Relaxed surfaces of Ca2AuZn5 (Cmcm)

Miller indices refer to the conventional cell with roughly a = 4.4 Å, b = 16.3 Å, c = 9.2 Å. A slab's termination, or an adsorbate's site, needn't be the most stable one. Unless it was free, the lattice is the bulk crystal's, which may come from another functional.

A (132) slab (8 Au, 16 Ca and 40 Zn atoms), relaxed in RPBE:
64
Lattice="10.6289 0 0 -5.0779 11.565 0 0 0 25.196" pbc="T T F"
Zn -0.402 1.022 7.915
Zn 5.536 7.485 7.923
Zn 3.003 11.082 7.899
Zn -2.881 8.777 8.026
Ca 2.438 2.779 8.183
Au 5.572 2.855 8.283
Zn 4.433 5.227 8.298
Zn 0.514 5.474 8.485
Ca 2.472 8.003 8.601
Zn -3.271 11.305 8.582
Ca 7.716 5.326 8.67
Zn 5.171 9.876 8.718
Ca -0.101 11.209 8.775
Au -0.684 7.798 9.01
Zn -0.492 3.256 9.187
Zn 7.761 1.754 9.272
Zn 2.64 5.294 10.182
Zn 5.033 6.661 10.535
Zn 2.519 10.681 10.475
Au 2.918 0.837 10.778
Zn 0.624 8.98 11.019
Ca -0.228 0.646 11.066
Zn 1.599 3.152 11.166
Zn 8.518 3.453 11.214
Ca 5.01 3.262 11.261
Ca -2.795 9.072 11.275
Zn 4.546 9.133 11.27
Ca -0.26 5.991 11.544
Au 7.188 5.777 11.748
Zn 2.65 7.357 11.776
Zn 7.43 1.224 12.024
Zn -0.136 11.287 12.123
Zn 2.438 4.788 13.073
Zn -0.049 3.286 13.172
Zn -0.348 8.718 13.42
Au 5.743 10.298 13.448
Ca 2.562 10.083 13.652
Ca 2.371 1.248 13.935
Zn -2.244 6.942 13.926
Ca 5.097 7.002 13.921
Zn 9.491 1.056 13.983
Zn 5.781 1.358 14.03
Ca 7.609 3.864 14.13
Zn 1.679 7.095 14.177
Au 4.462 3.673 14.418
Zn -0.217 5.393 14.721
Zn -2.73 9.413 14.661
Zn -0.338 10.781 15.014
Zn -0.38 2.755 15.924
Zn 7.872 1.253 16.009
Au 2.987 8.276 16.186
Ca 2.404 4.866 16.421
Zn 7.761 6.199 16.478
Ca 5.215 10.749 16.526
Zn 5.573 4.769 16.614
Ca -0.17 8.072 16.595
Zn 1.788 10.6 16.711
Au 1.808 1.655 16.913
Zn -2.13 10.848 16.898
Ca 4.942 1.731 17.013
Zn 5.183 7.297 17.17
Zn 7.782 3.488 17.281
Zn -0.701 4.992 17.297
Zn -3.233 8.59 17.273

A (132) slab with Cl added as an adsorbate (8 Au, 16 Ca, 1 Cl and 40 Zn atoms), relaxed in RPBE with the first 32 atoms held:
65
Lattice="10.6289 0 0 -5.0779 11.565 0 0 0 25.196" pbc="T T F"
Zn 3.003 11.082 6.649
Zn -0.402 1.022 6.665
Zn 5.536 7.485 6.673
Zn -2.881 8.777 6.776
Ca 2.438 2.779 6.933
Au 5.572 2.855 7.033
Zn 4.433 5.227 7.048
Zn 0.514 5.474 7.235
Zn -3.271 11.305 7.332
Ca 7.716 5.326 7.42
Ca 2.472 8.003 7.351
Zn 5.171 9.876 7.468
Ca -0.101 11.209 7.525
Au -0.684 7.798 7.76
Zn -0.492 3.256 7.937
Zn 7.761 1.754 8.022
Zn 2.64 5.294 8.932
Zn 2.519 10.681 9.225
Zn 5.033 6.661 9.285
Au 2.918 0.837 9.528
Ca -0.228 0.646 9.816
Zn 0.624 8.98 9.769
Zn 1.599 3.152 9.916
Ca 5.01 3.262 10.011
Zn 8.518 3.453 9.964
Ca -2.795 9.072 10.025
Zn 4.546 9.133 10.02
Ca -0.26 5.991 10.294
Au 7.188 5.777 10.498
Zn 2.65 7.357 10.526
Zn 7.43 1.224 10.774
Zn -0.136 11.287 10.873
Zn 2.409 4.799 11.839
Zn -0.081 3.279 11.874
Zn -0.332 8.699 12.197
Au 5.75 10.308 12.206
Ca 2.559 10.093 12.385
Zn 9.498 1.059 12.734
Ca 2.374 1.243 12.664
Zn -2.213 6.923 12.67
Ca 5.115 7.014 12.669
Zn 5.765 1.359 12.775
Ca 7.596 3.875 12.887
Zn 1.705 7.103 12.966
Au 4.431 3.68 13.171
Zn -0.158 5.377 13.425
Zn -2.756 9.363 13.456
Zn -0.338 10.752 13.768
Zn -0.351 2.75 14.62
Zn 7.885 1.289 14.748
Au 3.09 8.387 14.884
Zn 7.676 6.284 15.184
Zn 5.499 4.817 15.341
Ca 2.347 4.924 15.348
Ca 5.25 10.78 15.28
Zn 1.777 10.643 15.436
Ca -0.072 8.013 15.507
Au 1.818 1.643 15.625
Zn -2.103 10.846 15.639
Ca 4.921 1.75 15.755
Zn -0.91 4.902 15.892
Zn 5.261 7.371 15.889
Zn 7.616 3.467 16.086
Zn -3.148 8.626 16.142
Cl 0.973 6.22 17.371

A (132) slab with Cl added as an adsorbate (8 Au, 16 Ca, 1 Cl and 40 Zn atoms), relaxed in RPBE with the first 32 atoms held:
65
Lattice="10.6289 0 0 -5.0779 11.565 0 0 0 25.196" pbc="T T F"
Zn 3.003 11.082 6.649
Zn -0.402 1.022 6.665
Zn 5.536 7.485 6.673
Zn -2.881 8.777 6.776
Ca 2.438 2.779 6.933
Au 5.572 2.855 7.033
Zn 4.433 5.227 7.048
Zn 0.514 5.474 7.235
Zn -3.271 11.305 7.332
Ca 7.716 5.326 7.42
Ca 2.472 8.003 7.351
Zn 5.171 9.876 7.468
Ca -0.101 11.209 7.525
Au -0.684 7.798 7.76
Zn -0.492 3.256 7.937
Zn 7.761 1.754 8.022
Zn 2.64 5.294 8.932
Zn 2.519 10.681 9.225
Zn 5.033 6.661 9.285
Au 2.918 0.837 9.528
Ca -0.228 0.646 9.816
Zn 0.624 8.98 9.769
Zn 1.599 3.152 9.916
Ca 5.01 3.262 10.011
Zn 8.518 3.453 9.964
Ca -2.795 9.072 10.025
Zn 4.546 9.133 10.02
Ca -0.26 5.991 10.294
Au 7.188 5.777 10.498
Zn 2.65 7.357 10.526
Zn 7.43 1.224 10.774
Zn -0.136 11.287 10.873
Zn 2.438 4.794 11.816
Zn -0.052 3.287 11.909
Zn -0.338 8.648 12.174
Au 5.713 10.31 12.207
Ca 2.541 10.08 12.415
Zn 9.492 1.066 12.716
Ca 2.381 1.267 12.661
Zn -2.248 6.882 12.716
Ca 5.1 6.981 12.666
Zn 5.765 1.359 12.803
Ca 7.601 3.854 12.875
Zn 1.668 7.081 12.953
Au 4.457 3.664 13.161
Zn -2.735 9.348 13.288
Zn -0.213 5.392 13.468
Zn -0.368 10.748 13.642
Zn 7.828 1.257 14.681
Zn -0.419 2.802 14.656
Au 3.018 8.207 14.94
Ca 2.418 4.851 15.17
Zn 7.71 6.111 15.295
Ca 5.155 10.76 15.264
Zn 5.549 4.54 15.444
Zn 1.938 10.56 15.414
Zn -2.331 10.816 15.404
Ca -0.175 8.195 15.54
Au 1.754 1.652 15.611
Zn -3.353 8.524 15.834
Zn 5.149 7.082 15.905
Ca 4.942 1.434 15.969
Zn 7.829 3.433 16.026
Zn -0.684 5.046 16.043
Cl 0.221 10.512 17.403

A (132) slab with OH added as an adsorbate (8 Au, 16 Ca, 1 H, 1 O and 40 Zn atoms), relaxed in RPBE with the first 32 atoms held:
66
Lattice="10.6289 0 0 -5.0779 11.565 0 0 0 25.196" pbc="T T F"
Zn 3.003 11.082 6.649
Zn -0.402 1.022 6.665
Zn 5.536 7.485 6.673
Zn -2.881 8.777 6.776
Ca 2.438 2.779 6.933
Au 5.572 2.855 7.033
Zn 4.433 5.227 7.048
Zn 0.514 5.474 7.235
Zn -3.271 11.305 7.332
Ca 7.716 5.326 7.42
Ca 2.472 8.003 7.351
Zn 5.171 9.876 7.468
Ca -0.101 11.209 7.525
Au -0.684 7.798 7.76
Zn -0.492 3.256 7.937
Zn 7.761 1.754 8.022
Zn 2.64 5.294 8.932
Zn 2.519 10.681 9.225
Zn 5.033 6.661 9.285
Au 2.918 0.837 9.528
Ca -0.228 0.646 9.816
Zn 0.624 8.98 9.769
Zn 1.599 3.152 9.916
Ca 5.01 3.262 10.011
Zn 8.518 3.453 9.964
Ca -2.795 9.072 10.025
Zn 4.546 9.133 10.02
Ca -0.26 5.991 10.294
Au 7.188 5.777 10.498
Zn 2.65 7.357 10.526
Zn 7.43 1.224 10.774
Zn -0.136 11.287 10.873
Zn 2.412 4.799 11.837
Zn -0.087 3.259 11.858
Zn -0.335 8.71 12.195
Au 5.749 10.304 12.202
Ca 2.56 10.096 12.39
Zn 9.5 1.057 12.747
Ca 2.375 1.243 12.672
Zn -2.209 6.927 12.685
Ca 5.117 7.017 12.671
Zn 5.764 1.36 12.774
Ca 7.595 3.875 12.893
Zn 1.699 7.104 12.953
Au 4.434 3.689 13.179
Zn -0.171 5.346 13.394
Zn -2.75 9.377 13.453
Zn -0.333 10.75 13.783
Zn -0.345 2.758 14.624
Zn 7.889 1.287 14.763
Au 3.099 8.38 14.889
Zn 7.698 6.255 15.218
Ca 5.269 10.776 15.272
Zn 5.499 4.818 15.36
Ca 2.331 4.994 15.359
Ca -0.043 7.96 15.498
Zn 1.782 10.631 15.456
Au 1.825 1.66 15.646
Zn -2.099 10.853 15.653
Ca 4.931 1.765 15.75
Zn -0.852 4.897 15.941
Zn 5.27 7.368 15.903
Zn 7.656 3.488 16.09
Zn -3.122 8.613 16.13
O 0.802 6.123 16.74
H 0.817 6.115 17.712

A (132) slab (8 Au, 16 Ca and 40 Zn atoms), relaxed in RPBE with the first 32 atoms held:
64
Lattice="10.6289 0 0 -5.0779 11.565 0 0 0 25.196" pbc="T T F"
Zn 3.003 11.082 6.649
Zn -0.402 1.022 6.665
Zn 5.536 7.485 6.673
Zn -2.881 8.777 6.776
Ca 2.438 2.779 6.933
Au 5.572 2.855 7.033
Zn 4.433 5.227 7.048
Zn 0.514 5.474 7.235
Zn -3.271 11.305 7.332
Ca 7.716 5.326 7.42
Ca 2.472 8.003 7.351
Zn 5.171 9.876 7.468
Ca -0.101 11.209 7.525
Au -0.684 7.798 7.76
Zn -0.492 3.256 7.937
Zn 7.761 1.754 8.022
Zn 2.64 5.294 8.932
Zn 2.519 10.681 9.225
Zn 5.033 6.661 9.285
Au 2.918 0.837 9.528
Ca -0.228 0.646 9.816
Zn 0.624 8.98 9.769
Zn 1.599 3.152 9.916
Ca 5.01 3.262 10.011
Zn 8.518 3.453 9.964
Ca -2.795 9.072 10.025
Zn 4.546 9.133 10.02
Ca -0.26 5.991 10.294
Au 7.188 5.777 10.498
Zn 2.65 7.357 10.526
Zn 7.43 1.224 10.774
Zn -0.136 11.287 10.873
Zn 2.438 4.801 11.804
Zn -0.069 3.267 11.898
Zn -0.351 8.724 12.169
Au 5.734 10.3 12.21
Ca 2.549 10.082 12.4
Zn 9.483 1.046 12.737
Ca 2.365 1.248 12.668
Zn -2.233 6.928 12.684
Ca 5.101 7.008 12.68
Zn 5.761 1.366 12.759
Ca 7.605 3.872 12.889
Zn 1.678 7.101 12.929
Au 4.457 3.689 13.164
Zn -0.198 5.373 13.427
Zn -2.77 9.37 13.444
Zn -0.36 10.785 13.746
Zn 7.853 1.25 14.745
Zn -0.416 2.759 14.672
Au 2.977 8.281 14.957
Ca 2.383 4.867 15.156
Zn 7.707 6.24 15.263
Ca -0.2 8.067 15.333
Ca 5.2 10.74 15.282
Zn 5.539 4.776 15.373
Zn 1.756 10.6 15.457
Au 1.781 1.649 15.64
Zn -2.152 10.842 15.622
Ca 4.909 1.731 15.746
Zn 5.182 7.313 15.943
Zn 7.748 3.492 16.014
Zn -0.742 5.004 15.98
Zn -3.237 8.613 16.121

A (010) slab (4 Au, 8 Ca and 20 Zn atoms), relaxed in r2SCAN:
32
Lattice="4.3213 0 0 0 9.0101 0 0 0 29.4192" pbc="T T F"
Ca 0 2.253 7.533
Zn 0 5.523 7.846
Zn 0 7.992 7.846
Zn 2.161 0.154 8.253
Zn 2.161 4.351 8.253
Zn 2.161 6.758 8.904
Au 2.161 2.253 9.757
Ca 0 0.044 10.733
Ca 0 4.461 10.733
Au 2.161 6.758 11.533
Zn 2.161 2.253 12.35
Zn 2.161 4.675 13.188
Zn 2.161 8.84 13.188
Zn 0 1.009 13.695
Zn 0 3.496 13.695
Ca 0 6.758 13.829
Ca 2.161 2.253 15.59
Zn 2.161 5.514 15.725
Zn 2.161 8.001 15.725
Zn 0 0.17 16.232
Zn 0 4.335 16.232
Zn 0 6.758 17.07
Au 0 2.253 17.886
Ca 2.161 4.549 18.687
Ca 2.161 8.966 18.687
Au 0 6.758 19.663
Zn 0 2.253 20.515
Zn 0 4.659 21.166
Zn 0 8.856 21.166
Zn 2.161 1.018 21.573
Zn 2.161 3.487 21.573
Ca 2.161 6.758 21.886

A (132) slab (8 Au, 16 Ca and 40 Zn atoms), relaxed in r2SCAN:
64
Lattice="10.3424 0 0 -4.9257 11.2489 0 0 0 24.892" pbc="T T F"
Zn -0.412 1.019 7.938
Zn -2.759 8.638 8.017
Zn 2.968 10.791 7.982
Ca 2.396 2.759 8.065
Zn 5.49 7.307 8.133
Au 5.467 2.784 8.276
Zn 4.384 5.108 8.352
Ca 7.574 5.129 8.544
Zn 0.539 5.319 8.514
Ca 2.439 7.78 8.503
Zn -3.186 11.068 8.515
Zn 5.086 9.652 8.668
Ca -0.106 10.871 8.665
Au -0.652 7.578 8.939
Zn -0.444 3.164 9.158
Zn 7.584 1.697 9.253
Zn 2.584 5.146 10.111
Zn 2.402 10.393 10.403
Zn 4.868 6.459 10.511
Au 2.844 0.819 10.66
Zn 0.616 8.71 10.915
Ca -0.231 0.613 10.965
Zn 1.531 3.076 11.027
Zn 8.307 3.328 11.107
Ca -2.744 8.794 11.137
Zn 4.382 8.873 11.115
Ca 4.858 3.155 11.162
Ca -0.263 5.816 11.428
Au 7.004 5.59 11.617
Zn 2.576 7.132 11.66
Zn 7.199 1.183 11.892
Zn -0.11 10.957 11.98
Zn 2.327 4.646 12.912
Zn -0.056 3.171 13
Zn -0.359 8.471 13.232
Au 5.556 10.013 13.275
Ca 2.481 9.787 13.464
Ca 2.285 1.199 13.73
Zn 9.178 1.026 13.785
Zn -2.164 6.73 13.777
Ca 4.961 6.809 13.755
Zn 5.612 1.278 13.865
Ca 7.374 3.741 13.927
Zn 1.602 6.893 13.977
Au 4.299 3.535 14.232
Zn -2.651 9.144 14.381
Zn -0.184 5.21 14.489
Zn -0.367 10.457 14.781
Zn -0.441 2.657 15.639
Zn 7.587 1.19 15.734
Au 2.87 8.025 15.953
Ca 2.323 4.732 16.227
Zn 7.474 5.951 16.224
Ca 4.986 10.474 16.348
Zn 5.403 4.535 16.377
Ca -0.221 7.823 16.389
Zn 1.678 10.284 16.379
Zn -2.167 10.495 16.54
Au 1.676 1.57 16.616
Ca 4.748 1.595 16.827
Zn -3.273 8.296 16.759
Zn -0.751 4.812 16.91
Zn 4.976 6.965 16.875
Zn 7.555 3.335 16.954

A (150) slab (8 Au, 16 Ca and 40 Zn atoms), relaxed in r2SCAN:
64
Lattice="9.0101 0 0 0 13.4781 0 0 0 24.2168" pbc="T T F"
Zn 4.648 10.065 7.773
Zn 8.868 10.065 7.773
Au 2.253 4.897 7.909
Ca 2.253 1.602 8.013
Zn 5.502 1.695 8.089
Zn 8.013 1.695 8.089
Ca 6.758 12.316 8.125
Zn 1.028 12.184 8.348
Zn 3.477 12.184 8.348
Ca 0.016 7.031 8.398
Ca 4.489 7.031 8.398
Zn 2.253 9.839 8.371
Zn 6.758 4.16 8.488
Zn 0.163 3.761 8.834
Zn 4.342 3.761 8.834
Au 6.758 9.182 8.803
Zn 4.669 0.113 10.006
Zn 8.846 0.113 10.006
Au 2.253 8.152 10.299
Zn 5.498 5.137 10.638
Zn 8.017 5.137 10.638
Ca 2.253 5.05 10.815
Zn 2.253 13.176 10.777
Zn 1.001 2.202 10.85
Zn 3.504 2.202 10.85
Ca 6.758 2.205 10.931
Zn 6.758 7.69 10.906
Ca 4.549 10.427 10.938
Ca 8.966 10.427 10.938
Au 6.758 12.607 11.309
Zn 0.143 7.187 11.584
Zn 4.362 7.187 11.584
Zn 4.648 3.581 12.633
Zn 8.867 3.581 12.633
Au 2.253 11.639 12.908
Ca 0.044 0.341 13.278
Ca 4.461 0.341 13.278
Zn 2.253 3.078 13.311
Ca 2.253 8.563 13.286
Ca 6.758 5.719 13.402
Zn 5.506 8.566 13.367
Zn 8.009 8.566 13.367
Zn 6.758 11.071 13.44
Zn 0.993 5.631 13.579
Zn 3.512 5.631 13.579
Au 6.758 2.616 13.918
Zn 0.164 10.655 14.211
Zn 4.341 10.655 14.211
Au 2.253 1.586 15.414
Zn 4.668 7.007 15.383
Zn 8.847 7.007 15.383
Zn 2.253 6.608 15.729
Zn 6.758 0.929 15.846
Ca 4.521 3.737 15.819
Ca 8.994 3.737 15.819
Zn 5.533 12.062 15.869
Zn 7.982 12.062 15.869
Zn 0.997 9.073 16.128
Zn 3.508 9.073 16.128
Ca 2.253 11.931 16.092
Ca 6.758 9.166 16.203
Au 6.758 5.871 16.308
Zn 0.142 0.703 16.443
Zn 4.363 0.703 16.443

A (001) slab (8 Au, 16 Ca and 40 Zn atoms), relaxed in r2SCAN with the first 34 atoms held:
64
Lattice="8.3437 0 0 -2.2381 8.3478 0 0 0 33.0402" pbc="T T F"
Zn 4.351 3.404 12.015
Zn 3.232 7.577 12.015
Zn 1.868 2.738 12.853
Zn 0.749 6.912 12.853
Ca 0 0 13.022
Ca -1.119 4.174 13.022
Zn 5.357 1.436 13.192
Zn 4.238 5.61 13.192
Zn 2.873 0.77 14.03
Zn 1.754 4.944 14.03
Au 6.913 1.853 15.275
Zn 1.067 2.523 15.275
Ca 4.163 3.353 15.275
Au 5.794 6.027 15.275
Zn -0.052 6.697 15.275
Ca 3.044 7.527 15.275
Zn 2.873 0.77 16.52
Zn 1.754 4.944 16.52
Zn 5.357 1.436 17.358
Zn 4.238 5.61 17.358
Ca 0 0 17.528
Ca -1.119 4.174 17.528
Zn 1.868 2.738 17.697
Zn 0.749 6.912 17.697
Zn 4.351 3.404 18.535
Zn 3.232 7.577 18.535
Ca 3.062 0.821 19.78
Zn 6.158 1.651 19.78
Au 0.312 2.321 19.78
Ca 1.943 4.995 19.78
Zn 5.039 5.825 19.78
Au -0.807 6.494 19.78
Zn 4.351 3.404 21.025
Zn 3.232 7.577 21.025
Zn 3.063 0.822 7.787
Zn 5.42 1.458 8.407
Zn 3.091 5.306 8.369
Zn 1.939 2.909 8.673
Zn 0.878 6.796 8.665
Ca 0.039 0.058 8.78
Ca 7.221 4.137 8.845
Zn 4.337 3.426 9.469
Zn 3.249 7.558 9.456
Zn 4.985 5.822 10.618
Au -0.823 6.488 10.732
Ca 3.069 0.808 10.841
Zn 6.196 1.646 10.802
Au 0.362 2.339 10.757
Ca 1.901 4.998 10.93
Ca 7.158 4.16 21.782
Zn 1.976 2.753 21.861
Zn 0.853 6.954 21.865
Ca 6.077 8.334 21.98
Zn 5.191 1.384 22.231
Zn 4.049 5.567 22.241
Zn 2.805 0.748 23.276
Zn 1.663 4.923 23.281
Au 6.915 1.966 24.054
Au 5.849 5.93 24.054
Zn 1.093 2.453 24.17
Zn -0.059 6.77 24.171
Ca 4.206 3.363 24.329
Ca 3.154 7.559 24.304
Zn -0.513 4.337 24.819

A (100) slab (10 Au, 20 Ca and 50 Zn atoms), relaxed in r2SCAN:
80
Lattice="9.0101 0 0 0 16.1181 0 0 0 23.6627" pbc="T T F"
Zn 0.999 3.077 7.428
Zn 3.506 3.077 7.428
Ca 6.758 3.356 7.42
Ca 2.253 12.762 7.42
Zn 5.504 13.041 7.428
Zn 8.011 13.041 7.428
Zn 0.181 5.536 7.45
Zn 4.324 5.536 7.45
Zn 4.686 10.582 7.45
Zn 8.829 10.582 7.45
Au 2.253 7.099 7.723
Au 6.758 9.019 7.723
Ca 0 0 7.907
Ca 4.505 0 7.907
Zn 6.758 6.465 7.858
Zn 2.253 9.653 7.858
Au 6.758 0.951 9.642
Zn 4.682 2.573 9.633
Zn 8.833 2.573 9.633
Zn 0.177 13.545 9.633
Zn 4.328 13.545 9.633
Au 2.253 15.167 9.642
Zn 2.253 1.665 9.699
Ca 2.253 4.889 9.715
Zn 5.496 5.046 9.702
Zn 8.019 5.046 9.702
Ca 0 8.059 9.731
Ca 4.505 8.059 9.731
Zn 0.991 11.072 9.702
Zn 3.514 11.072 9.702
Ca 6.758 11.23 9.715
Zn 6.758 14.453 9.699
Ca 0 0 11.831
Ca 4.505 0 11.831
Zn 0.994 2.992 11.831
Zn 3.511 2.992 11.831
Ca 6.758 3.136 11.831
Zn 0.16 5.567 11.831
Zn 4.345 5.567 11.831
Zn 6.758 6.397 11.831
Au 2.253 7.139 11.831
Au 6.758 8.979 11.831
Zn 2.253 9.721 11.831
Zn 4.665 10.551 11.831
Zn 8.85 10.551 11.831
Ca 2.253 12.982 11.831
Zn 5.499 13.126 11.831
Zn 8.016 13.126 11.831
Ca 2.253 4.889 13.947
Ca 0 8.059 13.932
Ca 4.505 8.059 13.932
Ca 6.758 11.23 13.947
Au 6.758 0.951 14.02
Zn 2.253 1.665 13.963
Zn 4.682 2.573 14.03
Zn 8.833 2.573 14.03
Zn 5.496 5.046 13.961
Zn 8.019 5.046 13.961
Zn 0.991 11.072 13.961
Zn 3.514 11.072 13.961
Zn 0.177 13.545 14.03
Zn 4.328 13.545 14.03
Zn 6.758 14.453 13.963
Au 2.253 15.167 14.02
Ca 0 0 15.755
Ca 4.505 0 15.755
Zn 6.758 6.465 15.805
Zn 2.253 9.653 15.805
Au 2.253 7.099 15.94
Au 6.758 9.019 15.94
Zn 0.999 3.077 16.235
Zn 3.506 3.077 16.235
Ca 6.758 3.356 16.243
Zn 0.181 5.536 16.212
Zn 4.324 5.536 16.212
Zn 4.686 10.582 16.212
Zn 8.829 10.582 16.212
Ca 2.253 12.762 16.243
Zn 5.504 13.041 16.235
Zn 8.011 13.041 16.235

A (021) slab (8 Au, 16 Ca and 40 Zn atoms), relaxed in r2SCAN:
64
Lattice="4.3213 0 0 0 24.1769 0 0 0 27.0336" pbc="T T F"
Ca 0 20.396 8.028
Ca 0 0.539 8.285
Ca 2.161 12.615 8.411
Zn 2.161 15.899 8.424
Au 2.161 18.407 8.624
Zn 0 3.802 8.654
Au 0 6.338 8.724
Zn 0 14.783 8.814
Zn 2.161 22.587 8.958
Zn 2.161 2.607 9.172
Zn 0 10.748 9.485
Zn 2.161 9.823 10.234
Zn 0 8.312 10.349
Zn 2.161 20.38 10.317
Zn 0 22.314 10.299
Zn 2.161 0.508 10.51
Ca 2.161 5.414 10.532
Zn 0 13.046 10.597
Ca 0 17.35 10.589
Zn 2.161 14.721 10.777
Zn 0 2.532 10.852
Zn 2.161 12.335 11.709
Zn 0 0.215 11.804
Zn 0 20.278 11.852
Zn 2.161 8.118 12.074
Zn 0 6.943 12.55
Zn 2.161 19.163 12.592
Au 0 4.306 12.713
Ca 0 10.361 12.665
Au 2.161 16.463 12.674
Ca 2.161 22.378 12.689
Ca 2.161 1.998 13.466
Ca 0 14.12 13.568
Au 2.161 11.812 14.321
Ca 0 17.917 14.344
Ca 2.161 5.757 14.368
Zn 0 21.132 14.442
Au 0 23.831 14.359
Zn 2.161 9.175 14.484
Zn 0 8 14.959
Zn 2.161 15.903 15.23
Zn 2.161 20.017 15.182
Zn 0 3.783 15.324
Zn 2.161 13.586 16.182
Zn 0 1.397 16.257
Zn 2.161 3.071 16.437
Ca 2.161 22.945 16.445
Ca 0 10.703 16.502
Zn 0 15.61 16.523
Zn 2.161 7.806 16.685
Zn 2.161 17.981 16.735
Zn 0 19.915 16.717
Zn 0 6.295 16.8
Zn 2.161 5.37 17.548
Zn 0 13.511 17.862
Zn 0 17.708 18.076
Zn 2.161 1.335 18.219
Au 2.161 9.78 18.31
Zn 2.161 12.316 18.38
Au 0 21.888 18.41
Zn 0 0.219 18.609
Ca 0 3.503 18.623
Ca 2.161 15.579 18.749
Ca 2.161 19.898 19.006

A (112) slab (8 Au, 16 Ca and 40 Zn atoms), relaxed in r2SCAN with the first 26 atoms held:
64
Lattice="8.3437 0 0 2.2381 12.2829 0 0 0 27.0373" pbc="T T F"
Zn 2.987 10.766 11.297
Zn 1.868 4.873 11.527
Ca 3.062 7.704 11.536
Zn 6.158 7.14 12.145
Au 5.794 0.861 12.294
Zn 1.754 2.51 12.346
Ca 7.225 3.773 12.465
Ca 8.344 9.914 12.465
Zn 4.351 5.035 12.585
Au 8.656 6.685 12.637
Zn 8.291 0.406 12.785
Zn 4.238 2.673 13.404
Ca 5.282 12.124 13.394
Zn 5.357 9.062 13.634
Zn 2.873 10.129 13.715
Zn 4.351 6.862 14.277
Zn 1.868 7.929 14.359
Zn 0.749 2.036 14.588
Ca 1.943 4.867 14.598
Zn 5.039 4.303 15.207
Au 6.913 10.307 15.356
Zn 2.873 11.956 15.407
Ca 6.106 0.936 15.527
Ca 7.225 7.077 15.527
Zn 3.232 2.198 15.647
Au 7.536 3.848 15.698
Zn 5.35 2.648 7.715
Zn 2.857 3.211 7.793
Zn 3.897 0.585 8.141
Zn 1.453 1.177 8.132
Ca 4.171 10.488 8.404
Zn 3.042 7.608 8.569
Zn 2.909 5.241 9.225
Zn 7.262 9.728 9.319
Au 6.945 3.644 9.396
Zn 5.481 7.91 9.445
Ca 7.102 0.356 9.527
Ca 8.309 6.508 9.542
Au 9.786 9.426 9.597
Zn 1.083 3.15 9.761
Zn 5.324 5.538 10.227
Ca 4.211 2.712 10.467
Zn 6.454 11.886 10.475
Zn 1.771 0.661 10.614
Zn 5.383 9.736 11.235
Zn 9.423 9.887 15.908
Ca 4.159 9.259 16.419
Zn 5.343 12.136 16.434
Zn 4.171 6.183 16.717
Zn 1.793 7.268 16.726
Zn 3.147 3.986 17.508
Zn 9.105 5.067 17.515
Ca 0.827 2.018 17.717
Zn 10.322 11.433 17.83
Zn 3.9 1.604 18.204
Ca 6.119 4.287 18.291
Au 5.711 7.478 18.415
Ca 7.271 10.405 18.433
Au 6.38 1.026 18.462
Zn 8.24 7.241 18.597
Zn 1.722 9.041 18.581
Zn 4.404 11.702 18.702
Zn 4.132 9.296 19.408
Ca 2.869 6.358 19.452

A (041) slab (12 Au, 24 Ca and 60 Zn atoms), relaxed in r2SCAN:
96
Lattice="4.3213 0 0 0 39.4805 0 0 0 26.0553" pbc="T T F"
Ca 2.161 27.431 7.689
Ca 0 39.214 7.69
Ca 0 7.613 7.76
Zn 2.161 5.459 8.097
Zn 0 25.313 8.117
Zn 2.161 2.862 8.236
Zn 0 22.752 8.282
Zn 0 4.332 8.494
Zn 2.161 24.187 8.539
Zn 0 29.352 8.823
Zn 2.161 9.534 8.945
Zn 0 10.756 8.922
Zn 2.161 30.567 8.853
Au 2.161 37.647 9.192
Au 0 17.857 9.281
Zn 0 20.511 9.5
Zn 2.161 21.813 9.486
Ca 0 35.201 9.499
Zn 2.161 0.794 9.67
Zn 0 2.093 9.679
Ca 2.161 15.305 9.66
Au 0 13.102 9.841
Au 2.161 32.926 9.767
Zn 2.161 7.25 9.909
Zn 0 27.111 9.891
Zn 2.161 28.618 10.619
Zn 0 8.847 10.688
Zn 2.161 26.039 10.687
Zn 0 6.295 10.783
Ca 2.161 4.111 11.019
Ca 0 23.851 11.008
Ca 2.161 18.925 11.061
Ca 0 38.622 11.183
Ca 0 31.289 11.292
Ca 2.161 11.507 11.391
Zn 2.161 36.494 11.541
Zn 0 16.714 11.561
Zn 0 14.301 12.118
Zn 2.161 34.063 12.068
Zn 2.161 22.097 12.211
Zn 0 2.402 12.33
Zn 0 20.814 12.32
Zn 2.161 1.123 12.354
Zn 0 35.697 12.6
Zn 2.161 16.021 12.668
Ca 2.161 7.405 13.04
Au 2.161 24.671 12.999
Ca 0 27.141 13.015
Au 2.161 29.617 12.989
Au 0 4.929 13.066
Au 0 9.874 13.056
Zn 0 18.525 13.387
Zn 2.161 38.329 13.456
Zn 2.161 13.732 13.735
Zn 2.161 32.144 13.725
Zn 0 33.423 13.701
Zn 0 12.449 13.845
Zn 2.161 20.245 13.937
Zn 0 0.483 13.987
Zn 2.161 17.831 14.494
Zn 0 37.532 14.514
Ca 0 23.039 14.664
Ca 2.161 3.257 14.763
Ca 2.161 35.404 14.872
Ca 2.161 10.694 15.047
Ca 0 15.62 14.994
Ca 0 30.434 15.036
Zn 2.161 28.25 15.272
Zn 0 5.927 15.436
Zn 0 8.507 15.368
Zn 2.161 25.698 15.368
Zn 0 27.296 16.146
Zn 2.161 7.434 16.165
Au 2.161 21.443 16.214
Au 0 1.62 16.289
Ca 0 19.24 16.396
Zn 2.161 32.452 16.377
Zn 0 33.751 16.385
Zn 0 12.732 16.569
Zn 2.161 14.035 16.556
Ca 2.161 38.824 16.557
Au 2.161 16.689 16.775
Au 0 36.379 16.863
Zn 2.161 23.79 17.133
Zn 0 25.012 17.111
Zn 0 3.978 17.202
Zn 2.161 5.193 17.232
Zn 0 10.359 17.516
Zn 2.161 30.213 17.561
Zn 2.161 11.793 17.773
Zn 0 31.683 17.819
Zn 2.161 9.233 17.938
Zn 0 29.086 17.958
Ca 2.161 26.933 18.296
Ca 0 7.114 18.367
Ca 2.161 34.812 18.365
